Relaxed surfaces of YMg5Al9C10 (P1)

Miller indices refer to the conventional cell with roughly a = 5.9 Å, b = 9.0 Å, c = 6.8 Å, alpha = 118.4°, beta = 90.0°, gamma = 71.0°. A slab's termination, or an adsorbate's site, needn't be the most stable one. Unless it was free, the lattice is the bulk crystal's, which may come from another functional.

A (001) slab (18 Al, 20 C, 10 Mg and 2 Y atoms), relaxed in r2SCAN with the first 20 atoms held:
50
Lattice="5.9349 0 0 2.9663 8.5242 0 0 0 25.4197" pbc="T T F"
C 7.97 6.718 11.342
C 5.006 1.798 11.351
C 2.047 3.403 11.403
C 5.013 5.127 11.418
C 4.815 8.517 11.395
Al 4.017 3.439 11.841
Mg 6.868 8.508 11.826
Al 1.018 1.745 11.877
Al 6.979 5.089 11.867
Al 3.964 6.777 11.871
Al 4.942 1.662 13.543
Al 2.076 3.405 13.571
Al 4.981 5.147 13.571
Al 7.919 6.83 13.578
Al 4.949 8.514 13.585
C 1.014 1.71 14.031
C 4.013 3.415 14.048
C 6.968 5.106 14.049
C 3.958 6.816 14.063
C 6.925 8.509 14.146
Al 4.922 1.752 7.7
Al 7.886 6.771 7.701
Al 4.987 8.521 7.697
Al 1.953 3.412 7.751
Al 4.918 5.107 7.756
C 3.97 0 8.072
C 0.983 1.705 8.112
C 3.947 6.815 8.109
C 3.922 3.42 8.158
C 6.889 5.1 8.161
Mg 2.979 1.785 9.816
Mg 5.936 3.429 9.825
Mg 2.94 5.094 9.824
Mg 5.944 6.73 9.825
Y 2.978 8.522 9.818
Y 5.943 3.397 15.739
Mg 5.998 6.856 15.678
Mg 2.963 8.5 15.661
Mg 3.08 1.663 15.776
Mg 3.065 5.11 15.757
C 5.07 1.588 17.207
C 5.069 5.224 17.182
C 2.125 0.006 17.321
C 1.936 3.403 17.271
C 8.054 6.803 17.303
Al 1.074 1.639 17.722
Al 7.007 5.167 17.712
Al 4.087 6.856 17.687
Al 7.058 8.477 17.714
Mg 3.983 3.408 17.979
